Relaxed structures: Fm-3m Rb2Te(111) on P-3m1 SrZn2P2(0001)

4 cells of Rb2Te(111) on 9 of SrZn2P2(0001), with [1-10] along [11-20]; the film is strained by +1.7% and +1.7% in the plane and −1.2% along its normal. The learned potential PET-MAD placed the film on the substrate, for up to three pairs of terminations. DFT then relaxed up to 6 Å on each side of the interface, with the rest of the substrate held and the rest of the film rigid, and the same atoms of each slab alone.

The interface (72 P, 32 Rb, 36 Sr, 16 Te and 72 Zn atoms), relaxed in r2SCAN+rVV10:
228
Lattice="12.2042 0 0 -6.1021 10.5691 0 0 0 60.48" pbc="T T F"
Zn 2.032 1.176 7.818
Zn 6.1 1.176 7.818
Zn 10.168 1.176 7.818
Zn -0.002 4.699 7.818
Zn 4.066 4.699 7.818
Zn 8.134 4.699 7.818
Zn -2.036 8.222 7.818
Zn 2.032 8.222 7.818
Zn 6.1 8.222 7.818
P -0.003 2.349 8.165
P 4.065 2.349 8.165
P 8.133 2.349 8.165
P -2.037 5.872 8.165
P 2.031 5.872 8.165
P 6.099 5.872 8.165
P -4.071 9.395 8.165
P -0.003 9.395 8.165
P 4.065 9.395 8.165
Sr 4.066 0.001 10.232
Sr 8.134 0.001 10.232
Sr 12.202 0.001 10.232
Sr -2.036 3.524 10.232
Sr 2.032 3.524 10.232
Sr 6.1 3.524 10.232
Sr -4.07 7.047 10.232
Sr -0.002 7.047 10.232
Sr 4.066 7.047 10.232
P 2.033 1.174 12.167
P 6.101 1.174 12.167
P 10.169 1.174 12.167
P -0.001 4.697 12.167
P 4.067 4.697 12.167
P 8.135 4.697 12.167
P -2.035 8.22 12.167
P 2.033 8.22 12.167
P 6.101 8.22 12.167
Zn 0 2.349 12.83
Zn 4.068 2.349 12.83
Zn 8.136 2.349 12.83
Zn -2.034 5.872 12.83
Zn 2.034 5.872 12.83
Zn 6.102 5.872 12.83
Zn -4.068 9.395 12.83
Zn 0 9.395 12.83
Zn 4.068 9.395 12.83
Zn 2.034 1.174 14.673
Zn 6.102 1.174 14.673
Zn 10.17 1.174 14.673
Zn 0 4.697 14.673
Zn 4.068 4.697 14.673
Zn 8.136 4.697 14.673
Zn -2.034 8.22 14.673
Zn 2.034 8.22 14.673
Zn 6.102 8.22 14.673
P 0 2.349 15.34
P 4.068 2.349 15.34
P 8.136 2.349 15.34
P -2.034 5.872 15.34
P 2.034 5.872 15.34
P 6.102 5.872 15.34
P -4.068 9.395 15.34
P 0 9.395 15.34
P 4.068 9.395 15.34
Sr 0 0 17.291
Sr 4.068 0 17.291
Sr 8.136 0 17.291
Sr -2.034 3.523 17.291
Sr 2.034 3.523 17.291
Sr 6.102 3.523 17.291
Sr -4.068 7.046 17.291
Sr 0 7.046 17.291
Sr 4.068 7.046 17.291
P 2.034 1.174 19.243
P 6.102 1.174 19.243
P 10.17 1.174 19.243
P 0 4.697 19.243
P 4.068 4.697 19.243
P 8.136 4.697 19.243
P -2.034 8.22 19.243
P 2.034 8.22 19.243
P 6.102 8.22 19.243
Zn 0 2.349 19.91
Zn 4.068 2.349 19.91
Zn 8.136 2.349 19.91
Zn -2.034 5.872 19.91
Zn 2.034 5.872 19.91
Zn 6.102 5.872 19.91
Zn -4.068 9.395 19.91
Zn 0 9.395 19.91
Zn 4.068 9.395 19.91
Zn 2.034 1.174 21.752
Zn 6.102 1.174 21.752
Zn 10.17 1.174 21.752
Zn 0 4.697 21.752
Zn 4.068 4.697 21.752
Zn 8.136 4.697 21.752
Zn -2.034 8.22 21.752
Zn 2.034 8.22 21.752
Zn 6.102 8.22 21.752
P 0 2.349 22.419
P 4.068 2.349 22.419
P 8.136 2.349 22.419
P -2.034 5.872 22.419
P 2.034 5.872 22.419
P 6.102 5.872 22.419
P -4.068 9.395 22.419
P 0 9.395 22.419
P 4.068 9.395 22.419
Sr 0 0 24.37
Sr 4.068 0 24.37
Sr 8.136 0 24.37
Sr -2.034 3.523 24.37
Sr 2.034 3.523 24.37
Sr 6.102 3.523 24.37
Sr -4.068 7.046 24.37
Sr 0 7.046 24.37
Sr 4.068 7.046 24.37
P 2.034 1.174 26.322
P 6.102 1.174 26.322
P 10.17 1.174 26.322
P 0 4.697 26.322
P 4.068 4.697 26.322
P 8.136 4.697 26.322
P -2.034 8.22 26.322
P 2.034 8.22 26.322
P 6.102 8.22 26.322
Zn 0 2.349 26.989
Zn 4.068 2.349 26.989
Zn 8.136 2.349 26.989
Zn -2.034 5.872 26.989
Zn 2.034 5.872 26.989
Zn 6.102 5.872 26.989
Zn -4.068 9.395 26.989
Zn 0 9.395 26.989
Zn 4.068 9.395 26.989
Zn 2.034 1.174 28.832
Zn 6.102 1.174 28.832
Zn 10.17 1.174 28.832
Zn 0 4.697 28.832
Zn 4.068 4.697 28.832
Zn 8.136 4.697 28.832
Zn -2.034 8.22 28.832
Zn 2.034 8.22 28.832
Zn 6.102 8.22 28.832
P -0.023 2.361 29.515
P 4.068 2.371 29.49
P 8.159 2.361 29.515
P -2.034 5.846 29.516
P 2.033 5.87 29.493
P 6.104 5.87 29.493
P -4.088 9.383 29.491
P 0.02 9.382 29.49
P 4.068 9.396 29.493
Sr -2.034 10.567 31.274
Sr 8.18 0.048 31.437
Sr 12.16 0.048 31.436
Sr 1.969 3.536 31.435
Sr 6.168 3.537 31.437
Sr -0.021 6.981 31.438
Sr 4.069 7.045 31.404
Sr 8.156 6.981 31.439
Sr -2.034 3.522 31.695
P 2.057 1.16 33.329
P 6.079 1.16 33.331
P -2.035 8.245 33.336
P 4.067 4.685 33.404
P 2.025 8.225 33.403
P 6.111 8.224 33.406
Zn 4.068 2.29 33.577
Zn -4.019 9.423 33.58
Zn -0.05 9.423 33.584
P 10.169 1.167 33.725
P 0.006 4.697 33.727
P 8.131 4.699 33.733
Zn 2.044 5.875 33.884
Zn 6.091 5.876 33.891
Zn 4.069 9.383 33.884
Zn 0.16 2.253 34.3
Zn 7.977 2.254 34.303
Zn -2.032 6.052 34.306
Rb 10.173 3.512 36.456
Rb 4.074 3.57 36.534
Rb 1.085 8.754 36.539
Rb 7.08 8.76 36.538
Te 0.947 1.792 37.092
Te 7.198 1.784 37.092
Te -2.022 6.948 37.096
Te 4.086 7.029 37.193
Rb -2.029 10.554 38.011
Rb 10.179 0.01 38.154
Rb 7.155 5.25 38.15
Rb 1.011 5.26 38.154
Rb 1.026 1.742 40.686
Rb 7.128 1.742 40.686
Rb -2.026 7.027 40.686
Rb 4.077 7.027 40.686
Te 1.026 5.264 41.872
Te 7.128 5.264 41.872
Te -2.026 10.549 41.872
Te 4.077 10.549 41.872
Rb 4.076 3.503 43.059
Rb 10.178 3.503 43.059
Rb 1.025 8.788 43.059
Rb 7.127 8.788 43.059
Rb 1.026 5.265 45.529
Rb 7.128 5.265 45.529
Rb -2.026 10.55 45.529
Rb 4.077 10.55 45.529
Te 4.077 3.503 46.716
Te 10.179 3.503 46.716
Te 1.026 8.787 46.716
Te 7.128 8.787 46.716
Rb 1.025 1.742 47.903
Rb 7.127 1.742 47.903
Rb -2.026 7.026 47.903
Rb 4.076 7.026 47.903
Rb -2.017 3.512 50.364
Rb 4.085 3.512 50.364
Rb -5.068 8.797 50.364
Rb 1.034 8.797 50.364
Te 1.025 1.742 51.587
Te 7.127 1.742 51.587
Te -2.026 7.026 51.587
Te 4.076 7.026 51.587
Rb 1.024 5.267 52.718
Rb 7.127 5.267 52.718
Rb -2.027 10.551 52.718
Rb 4.075 10.551 52.718

The strained slab of Fm-3m Rb2Te(111) alone (32 Rb and 16 Te atoms), relaxed in r2SCAN+rVV10:
48
Lattice="12.2042 0 0 -6.1021 10.5691 0 0 0 30.24" pbc="T T F"
Rb 4.078 3.5 6.692
Rb 10.18 3.5 6.692
Rb 1.027 8.784 6.692
Rb 7.129 8.784 6.692
Te 1.026 1.737 7.834
Te 7.128 1.737 7.834
Te -2.025 7.022 7.834
Te 4.077 7.022 7.834
Rb 1.027 5.261 9.057
Rb 7.129 5.261 9.057
Rb -2.024 10.546 9.057
Rb 4.078 10.546 9.057
Rb 1.027 1.738 11.516
Rb 7.13 1.738 11.516
Rb -2.024 7.023 11.516
Rb 4.078 7.023 11.516
Te 1.028 5.261 12.702
Te 7.13 5.261 12.702
Te -2.024 10.545 12.702
Te 4.079 10.545 12.702
Rb 4.078 3.5 13.889
Rb 10.18 3.5 13.889
Rb 1.027 8.784 13.889
Rb 7.129 8.784 13.889
Rb 1.027 5.261 16.36
Rb 7.13 5.261 16.36
Rb -2.024 10.546 16.36
Rb 4.078 10.546 16.36
Te 4.079 3.499 17.546
Te 10.181 3.499 17.546
Te 1.028 8.784 17.546
Te 7.13 8.784 17.546
Rb 1.027 1.738 18.733
Rb 7.129 1.738 18.733
Rb -2.024 7.023 18.733
Rb 4.078 7.023 18.733
Rb -2.015 3.508 21.194
Rb 4.087 3.508 21.194
Rb -5.067 8.793 21.194
Rb 1.036 8.793 21.194
Te 1.027 1.738 22.417
Te 7.129 1.738 22.417
Te -2.025 7.023 22.417
Te 4.078 7.023 22.417
Rb 1.026 5.263 23.549
Rb 7.128 5.263 23.549
Rb -2.025 10.548 23.549
Rb 4.077 10.548 23.549
